Relaxed point defects in GaAl3O6 (P21)

Each is one defect in a periodic cell, named by the atoms that it adds and removes. Nearby atoms may have rearranged, and its site needn't be the most stable one. Unless it was free, the lattice is the bulk crystal's, which may come from another functional.

One interstitial F atom (Al24FGa8O48, charge -1), loosely relaxed in r2SCAN:
81
Lattice="-9.6949 0 0.0102 -4.8248 7.0981 -4.977 -4.8248 -7.0981 -4.977" pbc="T T T"
O -10.601 -0.041 -8.68
O -15.511 -0.018 -8.642
O -15.2 2.41 -8.02
O -10.356 2.464 -8.014
O -12.769 1.082 -7.874
Al -14.503 -2.766 -7.653
O -7.957 0.957 -7.725
Al -9.649 -2.795 -7.639
Al -16.964 -0.785 -7.588
Al -12.085 -0.774 -7.603
Al -14.531 0.763 -7.296
Al -9.701 0.766 -7.278
Al -7.251 2.724 -7.348
Al -12.099 2.765 -7.323
O -11.406 -2.457 -7.075
O -16.242 -2.487 -7.04
O -13.839 -1.114 -6.989
O -8.972 -1.185 -6.878
O -13.581 -3.61 -6.311
O -8.699 -3.624 -6.282
O -11.065 -0.03 -6.25
O -13.555 3.492 -6.26
O -8.744 3.477 -6.285
O -6.254 -0.117 -6.182
O -11.207 -4.638 -5.766
O -6.509 -4.645 -5.567
O -6.542 2.436 -5.572
O -11.363 2.472 -5.567
O -13.934 -6.07 -5.522
O -13.93 1.123 -5.49
O -9.041 -5.985 -5.405
O -9.069 1.072 -5.409
Ga -12.132 -2.773 -5.17
Ga -7.245 -2.729 -5.146
Al -14.539 -0.77 -5.13
Al -9.701 -0.793 -5.113
Ga -12.139 4.394 -5.114
Ga -7.259 4.377 -5.143
Al -14.53 6.316 -5.117
Al -9.728 6.385 -5.056
Al -4.803 -4.374 -4.864
Al -9.653 -4.311 -4.853
Al -4.838 2.775 -4.86
Ga -7.236 -6.291 -4.82
Ga -12.125 -6.094 -4.774
Ga -12.101 0.829 -4.84
Ga -7.245 0.805 -4.822
Al -9.672 2.756 -4.837
O -12.798 -0.959 -4.689
O -10.33 -2.488 -4.477
O -5.417 -2.498 -4.479
O -10.319 4.648 -4.487
O -5.449 4.628 -4.471
O -7.994 -1.099 -4.385
O -12.865 6 -4.363
O -7.988 6.017 -4.379
O -12.812 -4.287 -4.086
O -8.263 3.48 -3.77
O -8.241 -3.611 -3.743
O -10.672 -0.099 -3.682
O -5.783 -0.082 -3.66
O -13.09 3.458 -3.743
F -3.364 -2.395 -3.204
O -10.416 2.401 -3.059
O -5.549 2.425 -3.117
O -7.969 1.076 -2.929
O -3.136 1.051 -2.916
Al -9.656 -2.796 -2.638
Al -12.169 -0.826 -2.612
Al -7.287 -0.734 -2.597
Al -4.932 -2.678 -2.534
Al -2.426 2.747 -2.358
Al -7.258 2.772 -2.399
Al -9.732 0.732 -2.334
Al -4.894 0.789 -2.272
O -6.63 -2.439 -2.04
O -11.301 -2.518 -1.927
O -8.988 -1.128 -1.946
O -4.224 -0.99 -1.776
O -1.466 -0.09 -1.249
O -6.354 -0.029 -1.181

One interstitial F atom (Al24FGa8O48, charge +1), loosely relaxed in r2SCAN:
81
Lattice="-9.6949 0 0.0102 -4.8248 7.0981 -4.977 -4.8248 -7.0981 -4.977" pbc="T T T"
F -15.428 0.008 -8.707
O -10.623 -0.032 -8.694
O -15.262 2.421 -8.073
O -10.397 2.44 -8.06
O -12.825 1.064 -7.859
O -7.903 1.068 -7.943
Al -14.594 -2.951 -7.756
Al -9.675 -2.77 -7.662
Al -12.05 -0.758 -7.668
O -13.898 -1.281 -7.564
Al -16.999 -0.804 -7.57
Al -12.108 2.789 -7.353
Al -7.271 2.809 -7.397
Al -9.694 0.79 -7.334
Al -14.536 0.964 -7.189
O -16.277 -2.47 -7.069
O -11.413 -2.461 -7.119
O -8.979 -1.116 -6.935
O -13.631 -3.641 -6.358
O -8.756 -3.592 -6.298
O -6.166 -0.067 -6.283
O -13.601 3.488 -6.313
O -8.73 3.499 -6.346
O -13.404 -1.171 -6.217
O -11.083 -0.038 -6.234
O -11.399 -4.607 -5.611
O -6.548 -4.602 -5.593
O -11.381 2.48 -5.6
O -6.507 2.458 -5.626
O -13.955 -5.991 -5.486
O -9.089 -5.995 -5.455
O -9.032 1.098 -5.524
O -13.912 1.143 -5.393
Ga -7.293 -2.718 -5.159
Ga -12.185 -2.625 -5.203
Ga -12.14 4.399 -5.184
Ga -7.263 4.368 -5.192
Al -9.641 6.287 -5.236
Al -9.701 -0.757 -5.139
Al -14.546 6.341 -5.134
Ga -7.257 -6.252 -4.864
Ga -12.195 -6.199 -4.902
Al -9.716 -4.284 -4.876
Al -4.852 -4.287 -4.893
Al -4.865 -0.712 -4.938
Al -9.674 2.761 -4.948
Ga -12.079 0.828 -4.804
Ga -7.251 0.853 -4.838
Al -4.83 2.824 -4.85
O -10.333 4.674 -4.558
O -7.931 6.046 -4.579
O -10.342 -2.441 -4.531
O -5.49 -2.429 -4.488
O -5.459 4.656 -4.532
O -7.989 -1.056 -4.437
O -12.811 6.063 -4.392
O -12.83 -1.019 -4.211
O -13.12 -3.603 -3.816
O -8.285 -3.605 -3.771
O -8.273 3.435 -3.846
O -13.114 3.523 -3.772
O -10.616 -0.025 -3.708
O -5.848 0.005 -3.649
O -10.458 2.437 -3.11
O -5.575 2.463 -3.079
O -7.985 1.091 -2.914
O -3.134 1.123 -2.879
Al -4.853 -2.768 -2.699
Al -9.684 -2.737 -2.688
Al -12.111 -0.75 -2.584
Al -7.287 -0.746 -2.626
Al -7.302 2.805 -2.396
Al -2.481 2.791 -2.376
Al -9.728 0.798 -2.348
Al -4.882 0.847 -2.312
O -11.426 -2.463 -2.09
O -6.601 -2.449 -2.095
O -4.177 -1.109 -1.97
O -8.98 -1.115 -1.938
O -1.416 -0.026 -1.271
O -6.3 -0.049 -1.196

One interstitial F atom (Al24FGa8O48, charge +3), loosely relaxed in r2SCAN:
81
Lattice="-9.6949 0 0.0102 -4.8248 7.0981 -4.977 -4.8248 -7.0981 -4.977" pbc="T T T"
O -15.492 -0.102 -8.654
O -10.683 -0.062 -8.543
O -15.281 2.385 -8.065
O -10.417 2.437 -8.047
O -12.837 1.056 -7.859
O -7.978 1.065 -7.885
Al -9.636 -2.8 -7.68
Al -14.506 -2.673 -7.714
Al -16.98 -0.796 -7.622
Al -12.136 -0.778 -7.543
Al -12.144 2.778 -7.375
Al -14.593 0.778 -7.31
Al -9.71 0.802 -7.277
Al -7.311 2.748 -7.341
O -16.258 -2.494 -7.087
O -11.44 -2.513 -7.026
O -8.997 -1.16 -6.93
O -13.811 -1.192 -6.804
O -13.727 -3.821 -6.404
O -8.708 -3.644 -6.33
O -13.633 3.518 -6.318
O -8.765 3.453 -6.316
O -6.312 -0.071 -6.241
O -11.214 -0.129 -6.052
O -6.482 -4.72 -5.661
O -11.395 2.496 -5.665
O -11.379 -4.683 -5.62
O -6.558 2.448 -5.582
O -9.066 -6.059 -5.504
O -13.947 1.061 -5.465
O -13.938 -6.055 -5.361
O -9.135 1.034 -5.43
Ga -12.064 -2.902 -5.184
Ga -7.295 -2.744 -5.197
Al -9.689 -0.881 -5.208
Al -14.663 -0.784 -5.17
Ga -12.147 4.386 -5.173
Ga -7.308 4.386 -5.149
Al -9.722 6.304 -5.117
Al -4.964 6.349 -5.008
Al -9.657 -4.395 -4.926
Al -9.71 2.785 -4.9
Al -4.871 2.785 -4.881
Ga -12.094 -6.315 -4.811
Ga -7.292 -6.295 -4.767
Al -4.892 -4.312 -4.772
Ga -7.295 0.831 -4.848
Ga -12.169 1.011 -4.841
O -10.309 -2.564 -4.553
O -5.481 -2.48 -4.529
O -10.344 4.619 -4.538
O -5.503 4.619 -4.471
O -8.001 -1.106 -4.422
O -12.91 6 -4.437
F -12.893 -1.166 -4.337
O -8.093 5.956 -4.293
O -8.268 -3.694 -3.824
O -13.124 -3.618 -3.813
O -13.096 3.435 -3.812
O -8.295 3.458 -3.769
O -5.784 -0.073 -3.716
O -10.753 -0.423 -3.619
O -10.52 2.343 -3.229
O -5.491 2.422 -3.084
O -3.088 0.982 -2.967
O -9.651 -0.097 -2.854
O -7.814 1.156 -2.861
Al -9.784 -2.975 -2.747
Al -4.889 -2.791 -2.653
Al -7.19 -0.779 -2.699
Al -7.145 2.81 -2.459
Al -2.488 -0.826 -2.447
Al -4.874 0.747 -2.35
Al -2.454 2.749 -2.406
O -11.476 -2.543 -2.097
O -6.643 -2.468 -2.118
O -9.075 -1.235 -2.06
Al -9.422 1.581 -2.068
O -4.188 -1.169 -1.945
O -6.301 -0.104 -1.239
O -1.573 -0.26 -1.05

One interstitial F atom (Al24FGa8O48, atomic moments summing to 0.9 μB), loosely relaxed in r2SCAN:
81
Lattice="-9.6949 0 0.0102 -4.8248 7.0981 -4.977 -4.8248 -7.0981 -4.977" pbc="T T T"
O -10.624 -0.066 -8.695
O -15.447 -0.056 -8.645
O -15.256 2.45 -7.955
O -10.395 2.403 -8.035
O -12.81 1.083 -7.891
O -7.931 1.082 -7.899
Al -14.513 -2.809 -7.621
Al -9.616 -2.784 -7.617
Al -16.914 -0.792 -7.603
Al -12.108 -0.761 -7.623
O -11.455 -2.503 -7.26
Al -14.55 0.774 -7.273
Al -9.68 0.761 -7.34
Al -12.099 2.747 -7.329
Al -7.287 2.767 -7.243
O -16.237 -2.478 -7.023
O -8.93 -1.108 -6.974
O -13.796 -1.156 -6.889
O -6.634 4.539 -6.727
O -8.642 -3.688 -6.301
O -13.577 -3.636 -6.251
O -11.118 -0.042 -6.264
O -8.788 3.435 -6.254
O -6.256 -0.091 -6.21
O -13.521 3.386 -6.181
O -9.051 -6.05 -5.461
O -11.386 -4.664 -5.542
O -6.515 -4.663 -5.536
O -9.028 1.065 -5.499
O -11.351 2.443 -5.549
O -6.518 2.396 -5.478
O -13.896 -6.031 -5.449
O -10.372 -2.434 -5.412
O -13.9 1.037 -5.432
Ga -12.238 -2.739 -5.179
Al -9.685 -0.705 -5.191
Ga -7.285 -2.746 -5.141
Al -14.542 -0.796 -5.102
Ga -12.101 4.336 -5.104
Al -14.516 6.295 -5.094
Al -9.692 6.298 -5.099
Ga -7.257 4.335 -4.998
Al -9.668 -4.362 -4.891
Ga -12.087 -6.297 -4.797
Ga -7.236 -6.309 -4.839
Al -4.834 -4.353 -4.818
Ga -12.081 0.813 -4.802
Ga -7.244 0.768 -4.799
Al -9.68 2.73 -4.835
Al -4.817 2.706 -4.762
O -5.469 -2.492 -4.487
O -10.306 4.622 -4.468
O -5.394 4.596 -4.464
O -12.833 -1.103 -4.384
O -8.038 -1.114 -4.401
O -12.81 5.996 -4.384
O -8.005 6.004 -4.378
O -13.096 -3.606 -3.701
O -8.369 -3.585 -3.731
O -5.809 -0.109 -3.677
O -10.606 0.051 -3.75
O -13.074 3.439 -3.718
O -8.284 3.418 -3.727
F -10.635 -2.161 -3.576
O -10.403 2.432 -3.007
O -5.541 2.365 -3
O -7.97 1.027 -2.887
O -3.106 1.028 -2.903
Al -4.835 -2.804 -2.632
Al -12.08 -0.865 -2.607
Al -7.286 -0.82 -2.605
Al -9.678 -2.89 -2.379
Al -4.846 0.697 -2.318
Al -9.721 0.763 -2.313
Al -7.267 2.709 -2.35
Al -2.413 2.723 -2.345
O -6.597 -2.513 -2.069
O -8.966 -1.186 -1.859
O -4.138 -1.152 -1.936
O -1.411 -0.09 -1.267
O -6.279 -0.106 -1.219

One interstitial F atom (Al24FGa8O48, charge +2, atomic moments summing to 0.9 μB), loosely relaxed in r2SCAN:
81
Lattice="-9.6949 0 0.0102 -4.8248 7.0981 -4.977 -4.8248 -7.0981 -4.977" pbc="T T T"
O -10.602 -0.008 -8.682
F -15.464 0.055 -8.735
O -15.261 2.455 -8.078
O -10.393 2.45 -8.063
O -12.825 1.059 -7.857
O -7.901 1.077 -7.944
Al -14.621 -3.051 -7.765
Al -9.664 -2.768 -7.651
O -14.108 -1.321 -7.631
Al -16.996 -0.793 -7.579
Al -11.926 -0.713 -7.622
Al -12.098 2.805 -7.351
Al -7.272 2.816 -7.399
Al -9.658 0.814 -7.323
Al -14.542 1.058 -7.156
O -16.277 -2.471 -7.076
O -11.407 -2.448 -7.098
O -8.973 -1.113 -6.93
O -13.418 -1.085 -6.451
O -13.616 -3.611 -6.351
O -8.749 -3.603 -6.297
O -6.146 -0.056 -6.298
O -13.605 3.487 -6.311
O -8.724 3.496 -6.346
O -11.062 -0.021 -6.199
O -11.392 -4.61 -5.609
O -6.539 -4.595 -5.601
O -11.378 2.485 -5.604
O -6.496 2.45 -5.629
O -13.968 -5.989 -5.501
O -9.021 1.096 -5.514
O -9.074 -6.014 -5.448
O -13.9 1.146 -5.383
Ga -12.145 -2.669 -5.184
Ga -7.284 -2.711 -5.157
Ga -7.265 4.341 -5.186
Ga -12.145 4.401 -5.183
Al -9.674 6.299 -5.227
Al -9.686 -0.758 -5.125
Al -14.554 6.335 -5.129
Al -4.85 -0.702 -4.973
Al -9.67 2.752 -4.97
Ga -12.202 -6.203 -4.909
Al -9.704 -4.288 -4.873
Al -4.846 -4.28 -4.894
Ga -7.252 -6.201 -4.832
Ga -7.24 0.849 -4.83
Ga -12.064 0.86 -4.785
Al -4.829 2.828 -4.836
O -10.339 4.661 -4.565
O -10.322 -2.443 -4.526
O -5.47 -2.418 -4.517
O -5.476 4.659 -4.518
O -7.98 -1.056 -4.433
O -7.984 6.011 -4.401
O -12.82 6.064 -4.397
O -12.834 -1.042 -4.307
O -13.12 -3.605 -3.813
O -8.271 -3.612 -3.774
O -8.284 3.417 -3.839
O -13.115 3.52 -3.767
O -10.634 -0.048 -3.685
O -5.829 -0.005 -3.659
O -10.474 2.392 -3.106
O -5.575 2.462 -3.075
O -7.979 1.084 -2.912
O -3.139 1.099 -2.891
Al -4.85 -2.764 -2.703
Al -9.687 -2.735 -2.687
Al -12.122 -0.763 -2.609
Al -7.284 -0.751 -2.633
Al -7.294 2.795 -2.394
Al -2.498 2.767 -2.37
Al -9.72 0.766 -2.341
Al -4.888 0.84 -2.315
O -11.435 -2.466 -2.086
O -6.599 -2.446 -2.102
O -8.994 -1.106 -1.935
O -4.153 -1.121 -1.946
O -1.48 -0.078 -1.215
O -6.299 -0.045 -1.211
